Relaxed point defects in KCu3S2 (C2/m)

Each is one defect in a periodic cell, named by the atoms that it adds and removes. Nearby atoms may have rearranged, and its site needn't be the most stable one. Unless it was free, the lattice is the bulk crystal's, which may come from another functional.

One S vacancy (Cu36K12S23, charge -2), loosely relaxed in r2SCAN+rVV10:
71
Lattice="4.0768 -5.7669 7.486 4.0768 5.7669 7.486 -10.3623 -5.7669 7.5733" pbc="T T T"
Cu -2.411 -1.828 2.739
Cu -0.635 -0.006 3.117
Cu 1.368 -1.446 3.405
Cu 1.341 1.463 3.386
Cu -0.814 -1.95 4.772
S 0.557 -3.766 5.242
S 1.545 0.02 5.171
S -2.886 -1.978 5.903
K -5.081 -3.747 7.239
K 2.243 -2.052 7.286
K 2.281 2.06 7.271
K -1.421 -3.914 7.796
K -1.215 -0.009 7.809
K -8.605 -5.761 7.901
S -3.772 -5.775 9.175
S 3.762 -3.861 9.219
S 3.774 3.856 9.234
S 3.676 -0.004 9.284
S -3.504 -1.872 9.404
S 0.315 -1.981 9.741
S 0.347 1.971 9.734
S 0.116 -5.776 9.868
S -7.027 -3.791 9.894
Cu 1.661 -3.939 10.206
Cu -5.637 -1.914 10.158
Cu 1.614 -0.01 10.327
Cu -5.767 -5.768 10.413
Cu -3.624 -7.667 10.529
Cu -3.645 -3.887 10.528
Cu 3.894 -1.972 10.54
Cu 3.881 1.961 10.546
Cu -2.003 -5.772 10.596
Cu 5.59 0.01 10.584
Cu -3.135 -0.003 10.684
Cu -1.633 -2.212 10.829
Cu -1.618 2.183 10.777
Cu -0.378 -7.24 11.784
Cu -0.361 -4.306 11.769
Cu -5.73 -7.778 11.922
Cu -5.724 -3.757 11.93
Cu 1.04 -2.053 11.884
Cu -0.631 0.012 11.86
Cu 1.044 2.06 11.892
Cu 1.757 -5.764 12.228
Cu 3.258 -3.815 12.251
Cu -3.821 -1.898 12.274
Cu 3.544 0.005 12.268
Cu -4.159 -5.764 12.35
S -2.511 -7.577 12.613
S -2.492 -3.887 12.591
S 4.634 -1.99 12.723
Cu -6.618 -5.769 12.763
S -2.6 0.033 12.896
S 1.359 0.002 12.989
S -5.931 -9.653 13.144
S -5.941 -1.873 13.146
S 1.195 -3.777 13.383
K -0.84 -5.763 14.723
K -1 -1.998 14.703
K 6.299 0.011 14.651
K -4.522 -7.717 15.262
K -4.518 -3.819 15.274
K 2.654 -1.867 15.284
S 0.581 -3.899 16.884
S -2.801 -5.768 17.131
S -2.942 -1.982 17.378
Cu -1.552 -3.859 17.642
Cu -3.754 -7.95 19.205
Cu -3.752 -3.589 19.217
Cu -2.233 -5.764 19.344
Cu 0.279 -3.809 19.765

One S vacancy (Cu36K12S23, charge -3, atomic moments summing to 0.6 μB), loosely relaxed in r2SCAN+rVV10:
71
Lattice="4.0768 -5.7669 7.486 4.0768 5.7669 7.486 -10.3623 -5.7669 7.5733" pbc="T T T"
Cu -2.424 -1.842 2.723
Cu -0.644 -0.005 3.128
Cu 1.355 -1.455 3.394
Cu 1.336 1.465 3.39
Cu -0.832 -1.927 4.781
S 1.619 0.008 5.146
S 0.535 -3.719 5.297
S -2.914 -1.982 5.895
K -5.109 -3.742 7.244
K 2.279 -2.034 7.281
K 2.307 2.04 7.273
K -1.433 -3.914 7.797
K -1.23 -0.005 7.8
K -8.608 -5.764 7.907
S -3.749 -5.765 9.117
S 3.759 -3.861 9.227
S 3.759 3.859 9.234
S 3.712 -0.003 9.311
S -3.493 -1.869 9.402
S 0.328 -1.971 9.703
S 0.345 1.957 9.704
S 0.111 -5.777 9.862
S -7.032 -3.8 9.885
Cu -5.638 -1.926 10.147
Cu 1.652 -3.935 10.19
Cu 1.637 -0.005 10.326
Cu -5.733 -5.775 10.448
Cu -3.655 -7.641 10.544
Cu -3.651 -3.898 10.534
Cu -2.017 -5.777 10.585
Cu 3.934 -1.978 10.564
Cu 5.635 0.003 10.605
Cu 3.93 1.979 10.563
Cu -3.146 0.004 10.688
Cu -1.623 -2.206 10.812
Cu -1.618 2.185 10.778
Cu -0.392 -7.26 11.75
Cu -0.382 -4.29 11.74
Cu -5.741 -7.779 11.931
Cu -5.722 -3.753 11.937
Cu 1.019 -2.057 11.863
Cu -0.635 0.009 11.872
Cu 1.005 2.057 11.876
Cu 1.727 -5.765 12.223
Cu 3.243 -3.835 12.259
Cu -3.828 -1.902 12.274
Cu 3.604 0.008 12.257
Cu -4.141 -5.765 12.409
S -2.5 -7.575 12.614
S -2.49 -3.883 12.585
S 4.612 -2.037 12.781
Cu -6.527 -5.76 12.871
S -2.611 0.034 12.901
S 1.387 -0.001 12.951
S -5.934 -9.661 13.148
S -5.942 -1.869 13.152
S 1.165 -3.776 13.373
K 6.292 0.004 14.637
K -0.832 -5.758 14.701
K -1.023 -1.996 14.708
K -4.52 -7.712 15.268
K -4.517 -3.83 15.281
K 2.642 -1.865 15.287
S 0.583 -3.889 16.886
S -2.776 -5.774 17.064
S -2.956 -1.979 17.358
Cu -1.562 -3.861 17.642
Cu -3.772 -7.946 19.217
Cu -3.768 -3.59 19.227
Cu -2.301 -5.77 19.324
Cu 0.271 -3.799 19.775

One K vacancy (Cu36K11S24, charge -1), relaxed in r2SCAN+rVV10:
71
Lattice="4.0768 -5.7669 7.486 4.0768 5.7669 7.486 -10.3623 -5.7669 7.5733" pbc="T T T"
Cu -2.499 -1.937 2.748
Cu 1.423 -1.856 3.088
Cu -0.374 -0.004 3.09
Cu 1.431 1.843 3.086
Cu -0.643 -1.921 4.801
S 0.65 0.01 5.206
S 0.635 -3.849 5.263
S -2.716 -1.929 5.73
K -5.054 -3.904 7.212
K 2.277 -1.914 7.196
K 2.275 1.933 7.194
K -1.324 -3.861 7.838
K -1.33 -0.011 7.818
S -3.543 -5.769 9.31
S 3.633 -3.821 9.319
S -3.578 -1.948 9.267
S 3.676 -0.007 9.301
S 3.631 3.809 9.322
S 0.31 -5.784 9.797
S 0.291 -1.931 9.81
S 0.293 1.893 9.808
S -6.89 -3.888 9.878
Cu 1.58 -3.858 10.233
Cu -5.636 -1.947 10.236
Cu 1.618 -0.018 10.215
Cu -5.58 -5.78 10.28
Cu -3.604 -0.001 10.541
Cu -3.49 -7.695 10.612
Cu -3.492 -3.839 10.613
Cu 3.765 -1.921 10.623
Cu 5.538 -0.018 10.637
Cu 3.771 1.902 10.627
Cu -1.713 -5.773 10.686
Cu -1.753 -1.867 10.668
Cu -1.751 1.862 10.669
Cu -0.449 -0.003 11.842
Cu -0.485 -7.715 11.867
Cu -7.67 -5.766 11.914
Cu 1.283 -5.767 11.928
Cu -0.493 -3.815 11.863
Cu 1.306 -1.919 11.922
Cu 1.304 1.912 11.921
Cu -5.915 -7.69 11.99
Cu -5.91 -3.846 11.987
Cu -3.799 -5.756 12.332
Cu 3.429 -3.836 12.286
Cu -3.833 -1.89 12.296
Cu 3.432 -0.001 12.311
S -2.514 0.02 12.608
S -2.519 -7.684 12.724
S -2.524 -3.82 12.725
S 4.712 -1.906 12.747
S -5.869 -9.647 13.234
S 1.354 -3.841 13.215
S -5.869 -1.891 13.237
S 1.357 -0.003 13.231
S -5.84 -5.768 13.312
K -0.899 -5.755 14.678
K -0.98 -1.855 14.707
K 6.52 -0.004 14.681
K 2.754 -1.936 15.322
K -4.466 -7.82 15.36
K -4.469 -3.729 15.362
S 0.496 -3.822 16.757
S -2.838 -5.785 17.248
S -2.822 -1.907 17.371
Cu -1.563 -3.841 17.725
Cu -3.647 -7.762 19.382
Cu -1.917 -5.77 19.377
Cu -3.648 -3.781 19.374
Cu 0.242 -3.84 19.781

One Cu vacancy (Cu35K12S24, charge -1), relaxed in r2SCAN+rVV10:
71
Lattice="4.0768 -5.7669 7.486 4.0768 5.7669 7.486 -10.3623 -5.7669 7.5733" pbc="T T T"
Cu -2.476 -1.919 2.698
Cu -0.597 -0.007 2.974
Cu 1.388 -1.563 3.274
Cu 1.397 1.564 3.273
Cu -0.676 -1.85 4.811
S 0.787 0.004 4.993
S 0.625 -3.81 5.283
S -2.714 -1.924 5.761
K 2.316 -1.832 7.122
K 2.315 1.852 7.122
K -4.971 -3.829 7.238
K -1.327 -3.865 7.838
K -1.293 -0.009 7.814
K -8.56 -5.774 7.861
S -3.582 -5.768 9.294
S 3.66 -3.809 9.252
S -3.565 -1.923 9.334
S 3.66 3.793 9.252
S 3.677 -0.006 9.385
S 0.274 -5.779 9.838
S 0.319 -1.939 9.795
S 0.319 1.914 9.794
S -6.962 -3.875 9.91
Cu 1.603 -3.865 10.187
Cu 1.587 -0.01 10.226
Cu -5.607 -5.784 10.334
Cu -5.638 -1.961 10.254
Cu -3.555 -7.667 10.629
Cu -3.561 -3.869 10.63
Cu 3.871 -1.995 10.64
Cu -3.473 0.002 10.618
Cu 5.579 -0.006 10.648
Cu 3.871 1.976 10.643
Cu -1.769 -5.773 10.684
Cu -1.716 -1.96 10.685
Cu -1.718 1.966 10.677
Cu -0.446 -7.662 11.855
Cu 1.325 -5.763 11.942
Cu -0.453 -3.863 11.857
Cu 1.291 -1.931 11.917
Cu -0.506 0.01 11.876
Cu 1.298 1.941 11.913
Cu -5.898 -7.639 12.024
Cu -5.918 -3.891 11.997
Cu 3.401 -3.917 12.294
Cu -3.827 -1.912 12.32
Cu 3.447 0.008 12.273
Cu -3.76 -5.75 12.399
S -2.48 -7.693 12.712
S -2.485 -3.802 12.713
S -2.536 0.022 12.745
S 4.698 -1.936 12.764
S -5.9 -9.642 13.204
S 1.359 -3.833 13.246
S -5.904 -1.891 13.199
S 1.362 0.006 13.194
S -5.819 -5.756 13.278
K 6.348 0.007 14.632
K -0.871 -5.752 14.696
K -0.898 -1.914 14.728
K 2.749 -1.921 15.321
K -4.47 -7.732 15.362
K -4.474 -3.804 15.369
S 0.51 -3.844 16.815
S -2.806 -5.787 17.227
S -2.892 -1.926 17.423
Cu -1.562 -3.834 17.737
Cu -3.7 -7.868 19.28
Cu -3.7 -3.65 19.272
Cu -2.043 -5.762 19.378
Cu 0.252 -3.818 19.805

One interstitial S atom (Cu36K12S25, charge -2), loosely relaxed in r2SCAN+rVV10:
73
Lattice="4.0768 -5.7669 7.486 4.0768 5.7669 7.486 -10.3623 -5.7669 7.5733" pbc="T T T"
Cu -2.405 -1.925 2.714
Cu 1.586 -1.949 3.174
Cu -0.156 -0.016 3.219
Cu -0.538 -1.916 4.846
S 0.607 -3.856 5.428
S 0.623 0.03 5.412
S -2.634 -1.912 5.73
K -4.798 -3.886 7.102
K 2.23 -1.912 7.151
K 2.36 1.975 7.202
K -8.424 -5.568 7.934
K -1.375 -3.878 7.863
K -1.35 0.034 7.861
S -3.581 -5.727 9.179
S 3.599 -3.934 9.364
S -3.342 -1.912 9.412
S 3.588 0.071 9.36
S 3.764 3.833 9.398
S 0.315 -1.934 9.637
S 0.29 -5.8 9.781
S 0.296 1.944 9.791
Cu -5.513 -1.924 9.99
S -7.073 -4.004 10.232
Cu 1.512 -3.845 10.165
Cu 1.503 -0.012 10.177
Cu -5.575 -5.793 10.261
Cu -3.787 -7.694 10.421
Cu -1.786 -6.05 10.612
Cu -3.439 -3.903 10.586
Cu 3.342 -1.93 10.605
Cu -3.407 0.071 10.611
Cu 3.917 1.913 10.711
Cu 5.324 -3.518 10.825
Cu -1.574 -1.93 10.813
Cu 5.295 -0.319 10.831
Cu -0.525 -4.071 11.708
Cu -0.539 0.237 11.722
Cu -7.822 -5.516 11.831
Cu 1.009 -1.909 11.819
Cu -6.187 -7.709 11.892
Cu -0.334 -7.689 11.885
Cu 1.444 -5.779 11.876
Cu 1.448 1.941 11.893
Cu -5.704 -3.736 12.022
S -2.491 -7.679 12.309
Cu -3.868 -5.754 12.311
Cu -3.805 -1.908 12.256
Cu 3.386 -3.886 12.356
Cu 3.376 0.043 12.381
S 4.786 -1.918 12.632
S -2.497 -3.854 12.701
S -2.508 0.045 12.734
S 1.311 -3.789 13.119
S 1.296 -0.035 13.138
S -5.922 -5.815 13.228
S -5.926 -9.568 13.263
S -5.748 -1.936 13.5
K -0.657 -5.676 14.533
K -0.913 -1.924 14.614
K 6.43 -0.052 14.695
K 2.739 -1.925 15.225
K -5.082 -7.687 15.441
S -2.393 -7.628 15.439
K -4.321 -4.123 15.4
S 0.518 -3.89 16.659
S -2.753 -1.951 17.179
Cu -1.465 -3.857 17.747
S -3.002 -5.61 17.793
Cu 2.299 -3.56 18.103
Cu -3.364 -7.659 19.35
Cu -3.757 -4.104 19.356
Cu -1.583 -5.864 19.552
Cu 0.199 -3.829 19.809

One interstitial S atom (Cu36K12S25, charge -1, atomic moments summing to 0.8 μB), loosely relaxed in r2SCAN+rVV10:
73
Lattice="4.0768 -5.7669 7.486 4.0768 5.7669 7.486 -10.3623 -5.7669 7.5733" pbc="T T T"
Cu -2.397 -1.922 2.723
Cu 1.579 -1.954 3.17
Cu -0.164 -0.025 3.19
Cu -0.534 -1.931 4.822
S 0.632 -3.88 5.35
S 0.655 0.026 5.35
S -2.614 -1.906 5.745
K -4.786 -3.91 7.148
K 2.188 -1.929 7.147
K 2.362 1.954 7.209
K -8.448 -5.618 7.922
K -1.37 -3.89 7.858
K -1.332 0.047 7.858
S -3.564 -5.741 9.233
S 3.591 -3.931 9.377
S -3.476 -1.914 9.436
S 3.578 0.045 9.359
S 3.76 3.829 9.366
S 0.27 -1.931 9.653
S 0.297 -5.797 9.813
S 0.301 1.944 9.816
Cu -5.719 -1.883 9.941
S -7.017 -3.955 10.141
Cu 1.5 -3.822 10.172
Cu 1.494 -0.019 10.18
Cu -5.585 -5.805 10.257
Cu -3.777 -7.696 10.462
Cu -3.414 -3.902 10.615
Cu 3.361 -1.94 10.616
Cu -3.387 0.074 10.631
Cu -1.766 -6.018 10.673
Cu 3.888 1.913 10.662
Cu 5.371 -3.524 10.782
Cu -1.636 -1.917 10.778
Cu 5.33 -0.309 10.784
Cu -0.516 -4.036 11.727
Cu -0.532 0.224 11.741
Cu -7.78 -5.519 11.795
Cu 1.013 -1.894 11.827
Cu -6.193 -7.715 11.894
Cu -0.314 -7.689 11.894
Cu 1.456 -5.763 11.894
Cu 1.452 1.944 11.907
Cu -5.735 -3.74 12.013
Cu -3.861 -5.749 12.32
Cu 3.423 -3.888 12.345
Cu -3.761 -1.914 12.293
S -2.466 -7.675 12.375
Cu 3.376 0.037 12.357
S 4.764 -1.917 12.641
S -2.484 -3.868 12.726
S -2.5 0.05 12.752
S 1.342 -3.77 13.114
S -5.918 -9.596 13.239
S -5.92 -5.818 13.203
S 1.301 -0.027 13.15
S -5.728 -1.951 13.458
K -0.572 -5.616 14.547
K -0.895 -1.919 14.626
K 6.42 -0.039 14.714
S -2.449 -7.541 15.293
K 2.743 -1.918 15.252
K -5.191 -7.72 15.412
K -4.321 -4.13 15.38
S 0.538 -3.875 16.711
S -2.764 -1.973 17.181
S -2.946 -5.691 17.717
Cu -1.472 -3.865 17.754
Cu 2.317 -3.565 18.152
Cu -3.706 -4.104 19.332
Cu -3.436 -7.65 19.492
Cu -1.603 -5.863 19.563
Cu 0.224 -3.818 19.839

One interstitial K atom (Cu36K13S24, charge +1), relaxed in r2SCAN+rVV10:
73
Lattice="4.0768 -5.7669 7.486 4.0768 5.7669 7.486 -10.3623 -5.7669 7.5733" pbc="T T T"
Cu -2.515 -1.913 2.749
Cu 1.284 -1.869 3.108
Cu -0.486 0.033 3.17
Cu 1.424 1.948 3.297
Cu -0.725 -1.868 4.86
S 0.625 -3.765 5.168
S 0.59 0.029 5.233
S -2.744 -1.919 5.854
K 2.21 -1.871 7.243
K 2.186 1.929 7.206
K -4.932 -3.786 7.276
K -1.324 -3.819 7.907
K -1.358 0.002 7.916
K -9.031 -5.392 8.046
S 3.581 3.919 9.232
S -3.548 -5.823 9.338
S 3.62 0.027 9.331
S 3.563 -3.731 9.443
S -3.699 -1.948 9.498
S 0.266 -5.756 9.847
S -6.998 -3.902 9.766
S 0.23 -1.878 9.904
S 0.291 1.947 9.881
Cu -5.972 -1.892 10.085
Cu -5.625 -5.746 10.225
Cu 1.58 0.017 10.238
Cu 1.487 -3.849 10.27
Cu -3.495 -7.745 10.636
Cu -3.361 -4.014 10.585
Cu 3.587 2.006 10.58
Cu 3.804 -1.816 10.684
Cu -3.542 0.009 10.691
Cu 5.467 0.166 10.732
Cu -1.709 1.819 10.842
Cu -1.701 -5.918 10.856
Cu -1.765 -1.908 10.88
Cu -4.2 -2.079 11.822
Cu -7.759 -5.853 11.906
Cu -0.486 -3.87 11.912
Cu -6.165 -3.809 11.906
Cu -0.354 -0.047 11.901
Cu -0.456 -7.792 11.953
Cu -5.804 -7.602 12.033
Cu 1.223 -5.827 11.969
Cu 1.388 -1.925 11.952
Cu 1.35 1.938 11.978
Cu 3.441 -3.767 12.333
Cu 3.442 0.089 12.328
Cu -3.889 -9.47 12.405
Cu -3.869 -5.703 12.375
S -2.394 0.308 12.638
S -2.519 -7.541 12.741
S -2.533 -3.728 12.714
S 4.688 -1.862 12.806
S 1.387 -3.882 13.222
S -5.94 -9.547 13.281
S -5.93 -5.665 13.267
S -5.879 -1.865 13.27
S 1.431 0.019 13.289
K -3.175 -1.606 14.612
K -0.889 -5.742 14.745
K -0.354 -1.98 14.705
K 6.234 0.125 14.693
K -4.55 -7.609 15.386
K 2.835 -1.95 15.394
K -4.716 -4.003 15.451
S 0.556 -3.873 16.843
S -2.903 -5.659 17.322
S -2.895 -1.923 17.527
Cu -1.5 -3.81 17.739
Cu -3.635 -3.64 19.344
Cu -1.898 -5.701 19.425
Cu -3.687 -7.562 19.472

One interstitial Cu atom (Cu37K12S24, charge +1), loosely relaxed in r2SCAN+rVV10:
73
Lattice="4.0768 -5.7669 7.486 4.0768 5.7669 7.486 -10.3623 -5.7669 7.5733" pbc="T T T"
Cu -2.551 -1.93 2.739
Cu 1.213 -1.916 2.91
Cu -0.502 -0.029 2.996
Cu 1.41 1.798 3.2
Cu -0.689 -1.913 4.74
S 0.591 -3.843 5.079
S 0.587 0.015 5.086
S -2.642 -1.917 5.867
K 2.262 -1.918 7.074
K 2.132 1.824 7.172
K -4.89 -3.737 7.327
K -8.736 -5.865 7.734
K -1.291 -3.942 7.817
K -1.297 0.087 7.831
S 3.483 3.845 9.095
S 3.664 -3.807 9.283
S 3.658 -0.033 9.282
S -3.558 -5.696 9.392
S -3.436 -1.927 9.456
S -7.054 -4.068 9.576
S 0.478 -1.939 9.594
S 0.236 -5.763 9.908
S 0.232 1.905 9.907
Cu -5.635 -5.845 10.218
Cu 1.609 -3.88 10.218
Cu 1.591 0.015 10.2
Cu -3.736 -7.692 10.535
Cu -1.46 -1.933 10.543
Cu 3.563 1.957 10.483
Cu 3.884 -1.914 10.628
Cu 5.48 0.15 10.702
Cu -1.776 -6.085 10.799
Cu -3.119 -3.871 10.761
Cu -3.123 0.014 10.763
Cu -4.773 -1.93 11.155
Cu -7.775 -6.021 11.749
Cu -6.366 -3.859 11.747
Cu -0.568 -4.071 11.775
Cu 0.988 -1.923 11.835
Cu -0.576 0.197 11.764
Cu -5.837 -7.688 11.993
Cu 1.386 -5.799 11.972
Cu 1.363 1.956 11.977
Cu -0.374 -7.689 12.074
Cu 6.438 -1.915 12.064
Cu -3.908 -5.788 12.305
Cu 3.336 -3.863 12.271
Cu 3.311 0.048 12.262
Cu -2.854 -1.905 12.629
S -2.506 -7.68 12.661
S 4.451 -1.901 12.863
S -2.491 -4.011 12.952
S -5.936 -1.932 13.006
S -2.491 0.202 12.954
S -5.985 -9.683 13.146
S -5.982 -5.685 13.137
S 1.262 -3.804 13.175
S 1.247 -0.036 13.175
K 6.2 0.122 14.668
K -0.813 -5.854 14.807
K -0.779 -1.914 14.828
K -4.696 -7.693 15.158
K -4.656 -3.769 15.239
K 2.638 -1.926 15.374
S 0.519 -3.925 16.878
S -2.975 -5.603 17.08
S -2.959 -1.948 17.349
Cu -2.787 -7.721 17.425
Cu -1.555 -3.812 17.706
Cu 2.3 -3.536 18.285
Cu -3.692 -3.576 19.221
Cu -2.278 -5.746 19.255
Cu 0.16 -3.804 19.788

S in place of one K atom (Cu36K11S25, charge -1), loosely relaxed in r2SCAN+rVV10:
72
Lattice="4.0768 -5.7669 7.486 4.0768 5.7669 7.486 -10.3623 -5.7669 7.5733" pbc="T T T"
Cu -2.504 -1.907 2.686
Cu 1.348 -1.722 3.132
Cu -0.559 -0.043 3.061
Cu 1.314 1.694 3.387
Cu -0.66 -1.99 4.792
S 0.64 -0.024 5.153
S 0.662 -3.876 5.25
S -2.733 -1.878 5.652
K -4.824 -3.803 7.068
K 2.279 -1.968 7.218
K 2.262 1.87 7.198
K -1.329 -3.838 7.813
K -1.348 0.005 7.774
S -7.278 -4.995 8.258
S -3.596 -1.963 9.235
S -3.561 -5.726 9.348
S 3.675 -0.038 9.335
S 3.63 3.785 9.265
S 3.636 -3.831 9.369
S 0.287 -5.775 9.71
S 0.275 -1.917 9.796
S 0.265 1.908 9.796
S -7.039 -3.891 10.074
Cu -5.654 -5.887 10.177
Cu 1.542 -3.846 10.2
Cu 1.607 -0.006 10.2
Cu -5.594 -1.997 10.307
Cu -3.683 0.012 10.466
Cu -3.491 -7.706 10.598
Cu -3.436 -3.818 10.648
Cu -1.779 -1.777 10.622
Cu 5.55 0.051 10.646
Cu -1.801 1.778 10.621
Cu 3.776 1.919 10.598
Cu -1.701 -5.786 10.688
Cu 3.827 -1.934 10.657
Cu -0.494 -7.789 11.728
Cu -0.567 -3.727 11.825
Cu -0.417 0.004 11.838
Cu 1.146 -5.724 11.857
Cu 1.298 -1.916 11.918
Cu 1.368 1.925 11.876
Cu -5.769 -4.048 12.01
Cu -5.774 -7.709 12.054
Cu -7.595 -5.876 12.06
Cu -3.797 -5.752 12.331
Cu 3.302 -3.855 12.298
Cu -3.824 -1.845 12.292
Cu 3.446 -0.001 12.296
S -2.511 0.048 12.484
S -2.492 -7.668 12.678
S -2.561 -3.783 12.778
S 4.623 -1.964 12.831
S -5.921 -2.029 13.079
S -5.879 -9.742 13.238
S 1.261 -3.845 13.21
S 1.368 0.012 13.214
S -5.795 -5.856 13.449
K -0.931 -5.762 14.645
K 6.527 -0.012 14.669
K -1.101 -1.741 14.752
K 2.664 -1.94 15.333
K -4.444 -7.945 15.375
K -4.475 -3.71 15.387
S 0.461 -3.788 16.695
S -2.854 -5.894 17.22
S -2.871 -2.09 17.552
Cu -1.542 -3.972 17.708
Cu -3.636 -3.653 19.314
Cu -3.77 -7.712 19.442
Cu -2.008 -5.777 19.367
Cu 0.233 -3.804 19.794

S in place of one K atom (Cu36K11S25, charge -3), relaxed in r2SCAN+rVV10:
72
Lattice="4.0768 -5.7669 7.486 4.0768 5.7669 7.486 -10.3623 -5.7669 7.5733" pbc="T T T"
Cu -2.532 -1.885 2.751
Cu 1.391 -1.516 3.105
Cu -0.58 0.041 3.162
Cu -4.497 -2.202 4.349
Cu -0.604 -1.883 4.89
S 0.651 0.063 5.234
S 0.654 -3.8 5.372
S -2.719 -1.878 5.745
K -5.184 -3.964 7.23
K 2.349 -1.877 7.205
K 2.289 1.963 7.252
S -7.683 -5.787 7.697
K -1.349 0.046 7.8
K -1.391 -3.842 7.882
S -3.571 -1.983 9.238
Cu -8.946 -5.02 9.292
S 3.774 0.051 9.333
S -3.57 -5.749 9.38
S 3.596 3.823 9.378
S 3.661 -3.752 9.451
S 0.217 -5.78 9.747
S 0.341 -1.92 9.718
S 0.289 1.92 9.861
S -6.873 -7.764 10.153
Cu 1.519 -3.907 10.163
Cu -5.599 -1.926 10.228
Cu 1.732 -0.007 10.165
Cu -5.61 -5.682 10.338
S -7.083 -3.77 10.269
Cu -3.831 0.016 10.528
Cu -3.58 -7.778 10.667
Cu -3.387 -3.829 10.655
Cu 3.886 -1.852 10.675
Cu -1.7 -1.671 10.651
Cu 5.644 -0.027 10.654
Cu -1.839 1.781 10.671
Cu 3.981 1.968 10.68
Cu -1.72 -5.958 10.878
Cu -0.165 0.234 11.692
Cu -0.582 -3.761 11.784
Cu 1.31 -1.906 11.85
Cu 1.143 -5.757 11.897
Cu -7.665 -5.451 11.904
Cu 1.637 1.956 11.973
Cu -5.857 -7.474 12.141
Cu -5.713 -3.814 12.153
S -2.277 -0.028 12.226
Cu 3.35 -3.779 12.28
Cu -3.925 -1.89 12.324
Cu -3.842 -5.702 12.401
Cu 3.543 0.048 12.361
S -2.463 -7.595 12.627
S -2.559 -3.731 12.795
S 4.691 -1.927 12.834
Cu -4.296 0.553 13.147
S -6.031 -9.575 13.161
S 1.262 -3.818 13.172
S -5.999 -1.781 13.222
S 1.422 -0.018 13.249
S -5.818 -5.682 13.525
K -0.877 -5.755 14.627
K -1.047 -1.743 14.732
K 6.573 0.069 14.728
K -4.393 -8.005 15.283
K 2.67 -1.957 15.345
K -4.419 -3.41 15.407
S 0.457 -3.797 16.719
S -2.842 -5.824 17.046
Cu -1.574 -3.927 17.69
Cu -3.762 -3.564 19.2
Cu -3.747 -7.964 19.303
Cu -2.251 -5.75 19.268

S in place of one K atom (Cu36K11S25, charge -2, atomic moments summing to 0.9 μB), loosely relaxed in r2SCAN+rVV10:
72
Lattice="4.0768 -5.7669 7.486 4.0768 5.7669 7.486 -10.3623 -5.7669 7.5733" pbc="T T T"
Cu -2.522 -1.888 2.761
Cu 1.373 -1.501 3.136
Cu -0.595 0.052 3.159
Cu -4.5 -2.203 4.352
Cu -0.613 -1.893 4.883
S 0.641 0.059 5.212
S 0.669 -3.805 5.357
S -2.716 -1.879 5.748
K -5.138 -3.93 7.226
K 2.316 -1.862 7.197
K 2.261 1.956 7.249
S -7.688 -5.763 7.712
K -1.346 0.044 7.808
K -1.377 -3.84 7.883
S -3.58 -2 9.249
Cu -8.917 -4.986 9.348
S 3.765 0.055 9.316
S -3.567 -5.748 9.389
S 3.64 -3.752 9.414
S 3.599 3.83 9.368
S 0.23 -5.789 9.746
S 0.332 -1.909 9.74
S 0.276 1.907 9.891
S -6.898 -7.748 10.15
Cu 1.507 -3.903 10.173
Cu -5.619 -1.925 10.216
Cu 1.737 -0.018 10.176
Cu -5.612 -5.666 10.322
S -7.079 -3.786 10.269
Cu -3.78 -0.003 10.474
Cu 3.852 -1.852 10.646
Cu 5.628 -0.031 10.647
Cu -3.562 -7.754 10.664
Cu -3.371 -3.835 10.662
Cu -1.704 -1.711 10.662
Cu -1.856 1.797 10.696
Cu 3.968 1.968 10.668
Cu -1.701 -5.952 10.882
Cu -0.177 0.233 11.701
Cu -0.578 -3.761 11.801
Cu 1.123 -5.756 11.906
Cu -7.666 -5.443 11.921
Cu 1.291 -1.904 11.873
Cu 1.625 1.956 11.976
Cu -5.839 -7.488 12.113
Cu -5.714 -3.815 12.149
S -2.288 -0.043 12.231
Cu 3.336 -3.777 12.275
Cu -3.91 -1.893 12.304
Cu -3.828 -5.693 12.41
Cu 3.548 0.044 12.358
S -2.466 -7.6 12.634
S -2.556 -3.733 12.804
S 4.697 -1.939 12.785
S -5.987 -9.585 13.093
S 1.264 -3.823 13.182
S -5.986 -1.793 13.206
S 1.429 -0.014 13.248
Cu -4.26 0.562 13.152
S -5.83 -5.699 13.487
K -0.881 -5.756 14.638
K -1.01 -1.763 14.739
K 6.533 0.06 14.716
K -4.387 -7.956 15.287
K -4.439 -3.465 15.402
K 2.685 -1.964 15.351
S 0.442 -3.795 16.75
S -2.844 -5.801 17.067
Cu -1.558 -3.895 17.77
Cu -3.764 -3.561 19.182
Cu -3.727 -7.958 19.294
Cu -2.252 -5.779 19.261
